Relaxed structures: P63/mmc Lu(0001) on C2/m Sc2Si2O7(110)

9 cells of Lu(0001) on 4 of Sc2Si2O7(110), with [5-4-10] along [001]; the film is strained by +5.0% and −0.9% in the plane and −1.1% along its normal. The learned potential PET-MAD placed the film on the substrate, for up to three pairs of terminations. DFT then relaxed up to 6 Å on each side of the interface, with the rest of the substrate held and the rest of the film rigid, and the same atoms of each slab alone.

The interface (Lu45O112Sc32Si32), relaxed in r2SCAN+rVV10:
221
Lattice="9.362 0 0 -1.4331 10.609 0 0 0 46.08" pbc="T T F"
O 4.284 2.594 7.002
O 8.965 2.594 7.002
O 3.568 7.899 7.002
O 8.249 7.899 7.002
O 2.627 0.288 7.237
O 7.308 0.288 7.237
O 1.91 5.593 7.237
O 6.591 5.593 7.237
Sc 1.027 3.838 7.674
Sc 5.708 3.838 7.674
Sc 0.31 9.142 7.674
Sc 4.991 9.142 7.674
Si 3.384 1.568 7.883
Si 8.065 1.568 7.883
Si 2.668 6.873 7.883
Si 7.349 6.873 7.883
O 2.278 2.558 8.65
O 6.959 2.558 8.65
O 1.561 7.863 8.65
O 6.242 7.863 8.65
O 4.35 1.012 9.084
O 9.031 1.012 9.084
O 3.634 6.317 9.084
O 8.315 6.317 9.084
O 0.387 4.141 9.538
O 5.068 4.141 9.538
O -0.33 9.445 9.538
O 4.351 9.445 9.538
Si 0.214 0.021 10.229
Si 4.895 0.021 10.229
Si -0.503 5.325 10.229
Si 4.178 5.325 10.229
Sc 1.796 2.886 10.668
Sc 6.477 2.886 10.668
Sc 1.079 8.191 10.668
Sc 5.761 8.191 10.668
O 2.916 4.656 11.01
O 7.597 4.656 11.01
O 2.199 9.961 11.01
O 6.88 9.961 11.01
O 1.131 0.978 11.179
O 5.812 0.978 11.179
O 0.415 6.282 11.179
O 5.096 6.282 11.179
O 3.193 2.13 12.16
O 7.874 2.13 12.16
O 0.66 3.803 12.161
O 5.341 3.803 12.161
O 2.477 7.435 12.16
O 7.158 7.435 12.16
O -0.057 9.108 12.161
O 4.624 9.108 12.161
Sc 2.531 0.199 12.592
Sc 7.212 0.199 12.592
Sc 1.815 5.504 12.592
Sc 6.496 5.504 12.592
Si 4.122 3.158 13.025
Si 8.803 3.158 13.025
Si 3.406 8.462 13.025
Si 8.087 8.462 13.025
O 3.193 4.277 13.766
O 7.874 4.277 13.766
O 2.477 9.582 13.766
O 7.158 9.582 13.766
O 0.191 2.305 14.166
O 4.872 2.305 14.166
O -0.526 7.609 14.166
O 4.155 7.609 14.166
O 1.869 0.332 14.566
O 6.551 0.332 14.566
O 1.153 5.636 14.566
O 5.834 5.636 14.566
Si 0.941 1.451 15.306
Si 5.622 1.451 15.306
Si 0.224 6.756 15.306
Si 4.905 6.756 15.306
Sc 2.531 4.41 15.74
Sc 7.212 4.41 15.74
Sc 1.815 9.714 15.74
Sc 6.496 9.714 15.74
O 4.403 0.806 16.17
O 9.084 0.806 16.17
O 1.869 2.479 16.171
O 6.551 2.479 16.171
O 3.687 6.11 16.17
O 8.368 6.11 16.17
O 1.153 7.783 16.171
O 5.834 7.783 16.171
O 3.91 3.63 17.248
O 8.591 3.63 17.248
O 1.376 5.303 17.249
O 6.057 5.303 17.249
O 3.193 8.935 17.248
O 7.874 8.935 17.248
O 0.66 10.608 17.249
O 5.341 10.608 17.249
Sc 3.248 1.7 17.68
Sc 7.929 1.7 17.68
Sc 2.531 7.004 17.68
Sc 7.212 7.004 17.68
Si 0.158 4.657 18.113
Si 4.839 4.657 18.113
Si -0.559 9.962 18.113
Si 4.122 9.962 18.113
O -0.055 0.473 18.854
O 4.626 0.473 18.854
O -0.771 5.777 18.854
O 3.91 5.777 18.854
O 0.907 3.804 19.254
O 5.588 3.804 19.254
O 0.191 9.109 19.254
O 4.872 9.109 19.254
O 2.586 1.832 19.654
O 7.267 1.832 19.654
O 1.869 7.136 19.654
O 6.551 7.136 19.654
Si 1.657 2.951 20.394
Si 6.338 2.951 20.394
Si 0.941 8.256 20.394
Si 5.622 8.256 20.394
Sc 3.965 0.605 20.828
Sc 8.646 0.605 20.828
Sc 3.248 5.91 20.828
Sc 7.929 5.91 20.828
O 0.445 2.293 21.238
O 5.098 2.318 21.244
O 4.401 7.596 21.241
O 2.584 3.961 21.276
O 7.27 3.986 21.25
O -0.277 7.617 21.259
O 1.886 9.27 21.26
O 6.541 9.266 21.278
O -0.773 10.437 22.245
O 7.486 1.543 22.302
O -0.026 5.133 22.28
O 4.631 5.131 22.307
O 2.873 1.416 22.428
O 6.834 6.725 22.422
O 2.115 6.766 22.397
O 3.941 10.433 22.352
Sc 8.687 3.21 22.724
Sc 3.954 3.231 22.78
Sc 3.266 8.494 22.752
Sc 7.927 8.529 22.774
Si 1.593 0.768 23.192
Si 6.262 0.92 23.18
Si 5.576 6.089 23.228
Si 0.831 6.17 23.205
O 0.754 1.987 23.866
O 5.29 2.036 23.865
O -0.13 7.287 23.899
O 4.729 7.311 23.895
O 0.66 10.349 24.344
O 7.055 0.206 24.38
O 6.135 5.124 24.42
O 1.402 5.295 24.445
O 8.191 3.475 24.714
O 2.607 8.598 24.716
O 3.378 3.668 24.849
O 7.338 8.898 24.764
Si 7.007 4.265 25.493
Si 1.525 9.564 25.471
Si 6.49 10.081 25.516
Si 2.431 4.795 25.58
Sc 4.393 2.041 25.801
Sc 0.346 2.399 25.83
Sc 8.365 7.348 25.836
Sc 4.261 7.762 25.834
O 3.88 0.067 26.226
O 8.853 0.546 26.336
O 6.088 3.229 26.34
O 3.19 6.007 26.353
O 5.315 9.44 26.44
O 7.696 5.377 26.491
O 0.521 8.741 26.473
O 1.447 4.041 26.675
Lu -0.01 4.773 28.249
Lu 6.472 6.114 28.332
Lu 3.85 0.094 28.382
Lu 0.274 0.785 28.426
Lu 6.368 2.483 28.363
Lu 3.121 6.595 28.544
Lu 5.6 9.145 28.517
Lu 2.772 3.114 28.555
Lu -0.094 8.222 28.59
Lu 8.59 2.809 30.996
Lu 5.203 4.029 31.055
Lu 5.867 0.494 31.156
Lu 1.955 5.064 31.181
Lu 8.17 6.285 31.187
Lu 1.779 8.662 31.18
Lu 7.69 9.767 31.223
Lu 2.478 1.47 31.262
Lu 4.946 7.458 31.302
Lu 0.531 1.115 33.874
Lu 6.614 2.293 33.874
Lu 3.334 3.472 33.874
Lu 0.054 4.651 33.874
Lu 6.136 5.83 33.874
Lu 2.856 7.009 33.874
Lu -0.424 8.187 33.874
Lu 5.658 9.366 33.874
Lu 2.378 10.545 33.874
Lu 5.81 0.426 36.552
Lu 2.53 1.605 36.552
Lu 8.612 2.784 36.552
Lu 5.332 3.962 36.552
Lu 2.052 5.141 36.552
Lu 8.134 6.32 36.552
Lu 4.854 7.499 36.552
Lu 1.574 8.678 36.552
Lu 7.657 9.856 36.552
Lu 0.533 1.144 39.148
Lu 6.615 2.323 39.148
Lu 3.335 3.502 39.148
Lu 0.055 4.68 39.148
Lu 6.137 5.859 39.148
Lu 2.858 7.038 39.148
Lu -0.422 8.217 39.148
Lu 5.66 9.395 39.148
Lu 2.38 10.574 39.148

The strained slab of P63/mmc Lu(0001) alone (Lu45), relaxed in r2SCAN+rVV10:
45
Lattice="9.362 0 0 -1.4331 10.609 0 0 0 24" pbc="T T F"
Lu 0.531 1.086 6.666
Lu 6.614 2.268 6.663
Lu 3.335 3.445 6.666
Lu 0.054 4.624 6.667
Lu 6.136 5.803 6.664
Lu 2.857 6.983 6.665
Lu -0.423 8.16 6.665
Lu 5.658 9.338 6.668
Lu 2.378 10.518 6.663
Lu 5.822 0.393 9.301
Lu 2.542 1.571 9.301
Lu 8.624 2.75 9.302
Lu 5.345 3.929 9.301
Lu 2.064 5.108 9.302
Lu 8.146 6.286 9.302
Lu 4.867 7.465 9.303
Lu 1.588 8.645 9.302
Lu 7.669 9.822 9.303
Lu 0.531 1.096 11.999
Lu 6.613 2.274 11.999
Lu 3.333 3.453 11.999
Lu 0.053 4.632 11.999
Lu 6.135 5.811 11.999
Lu 2.855 6.989 11.999
Lu -0.425 8.168 11.999
Lu 5.658 9.347 11.999
Lu 2.378 10.526 11.999
Lu 5.809 0.407 14.676
Lu 2.529 1.586 14.676
Lu 8.611 2.765 14.676
Lu 5.332 3.943 14.676
Lu 2.052 5.122 14.676
Lu 8.134 6.301 14.676
Lu 4.854 7.48 14.676
Lu 1.574 8.659 14.676
Lu 7.656 9.837 14.676
Lu 0.532 1.125 17.272
Lu 6.614 2.304 17.272
Lu 3.335 3.482 17.272
Lu 0.055 4.661 17.272
Lu 6.137 5.84 17.272
Lu 2.857 7.019 17.272
Lu -0.423 8.198 17.272
Lu 5.659 9.376 17.272
Lu 2.379 10.555 17.272
